Relaxed point defects in Ge2Al5As5O24 (P1)

Each is one defect in a periodic cell, named by the atoms that it adds and removes. Nearby atoms may have rearranged, and its site needn't be the most stable one. Unless it was free, the lattice is the bulk crystal's, which may come from another functional.

One O vacancy (Al15As15Ge6O71), relaxed in r2SCAN:
107
Lattice="-8.6526 -5.1305 -0.0134 -0.017 -0.0006 -11.2599 -0.115 -15.2227 -11.2606" pbc="T T T"
O -6.191 -17.447 -19.44
O -1.8 -14.729 -19.318
Al -2.075 -16.348 -18.804
Al -6.392 -14.045 -18.834
O -4.9 -14.67 -18.21
O -0.525 -11.95 -18.219
O -7.478 -14.054 -17.46
O -7.521 -19.074 -17.447
O -3.115 -16.498 -17.361
O -3.109 -11.444 -17.384
As -0.11 -7.97 -16.974
As -4.425 -15.582 -16.884
As -0.119 -12.945 -16.937
As -4.391 -10.499 -16.906
O -1.368 -13.933 -16.425
O -5.642 -11.484 -16.387
O -1.322 -8.959 -16.391
O -5.648 -16.588 -16.347
O -8.311 -12.081 -15.723
O -8.316 -17.126 -15.644
O -4.006 -14.556 -15.612
O -3.971 -9.501 -15.616
Al -2.455 -13.961 -15.07
Al -6.803 -11.478 -15.085
Al -6.775 -16.62 -14.987
Al -2.422 -8.935 -15.043
O -7.026 -14.948 -14.422
O -2.67 -12.366 -14.382
O -7.076 -9.877 -14.41
O -2.603 -7.303 -14.42
O -1.811 -14.974 -13.779
O -6.128 -7.376 -13.763
O -6.198 -12.448 -13.74
O -1.793 -9.883 -13.706
O -6.223 -17.527 -13.637
O -1.822 -4.821 -13.635
As -6.323 -14.029 -13.228
As -6.33 -8.936 -13.247
As -2.035 -11.441 -13.147
As -2.024 -6.399 -13.15
O -4.866 -14.596 -12.67
O -0.501 -11.994 -12.664
O -4.891 -9.595 -12.734
O -0.458 -6.945 -12.684
O -7.376 -19.213 -11.811
O -3.053 -16.516 -11.81
O -7.349 -14.076 -11.832
O -3.057 -11.476 -11.831
O -7.328 -8.964 -11.84
O -3.014 -6.601 -11.835
Ge -8.69 -18.22 -11.33
Ge -8.683 -13.081 -11.299
Al -4.38 -10.47 -11.282
Ge -8.671 -7.961 -11.301
Al -4.366 -15.497 -11.212
O -1.406 -13.98 -10.789
O -5.691 -16.563 -10.75
O -5.714 -11.494 -10.749
O -1.309 -8.946 -10.739
O -1.241 -3.854 -10.697
O -5.446 -6.609 -10.506
Al -3.749 -6.163 -10.315
O -8.249 -17.107 -9.996
O -8.24 -12.01 -9.971
O -3.973 -9.351 -10.04
O -8.137 -6.855 -10.037
O -3.985 -14.448 -9.923
O -3.748 -4.522 -9.856
As -6.74 -16.532 -9.456
Ge -2.478 -13.819 -9.351
As -6.714 -11.445 -9.416
Ge -2.469 -8.855 -9.39
As -6.645 -6.384 -9.361
Ge -2.344 -3.694 -9.274
O -2.749 -7.083 -9.053
O -7.036 -14.978 -8.908
O -2.645 -12.159 -8.911
O -6.998 -9.9 -8.863
O -6.888 -4.818 -8.871
O -2.589 -2.058 -8.866
O -6.174 -12.401 -8.167
O -1.86 -9.614 -7.997
O -6.244 -7.314 -8.034
O -1.628 -4.65 -8.02
Al -2.033 -11.299 -7.551
Al -2.021 -6.249 -7.568
Al -6.407 -8.963 -7.488
Al -6.302 -3.83 -7.535
O -4.866 -9.573 -6.958
O -0.567 -7.072 -7.047
O -0.472 -1.896 -6.951
O -4.793 -4.454 -6.916
O -3.135 -6.439 -6.213
O -7.471 -9.004 -6.111
As -4.368 -5.457 -5.64
As -0.065 -2.845 -5.64
O -5.633 -6.425 -5.143
O -1.289 -3.844 -5.086
O -8.261 -7.005 -4.36
O -3.882 -4.546 -4.311
Al -6.757 -6.314 -3.782
Al -2.387 -3.854 -3.746
O -6.895 -4.735 -3.119
O -2.635 -2.252 -3.093
As -5.967 -3.951 -1.852
As -1.985 -1.269 -1.91
O -0.443 -1.875 -1.447
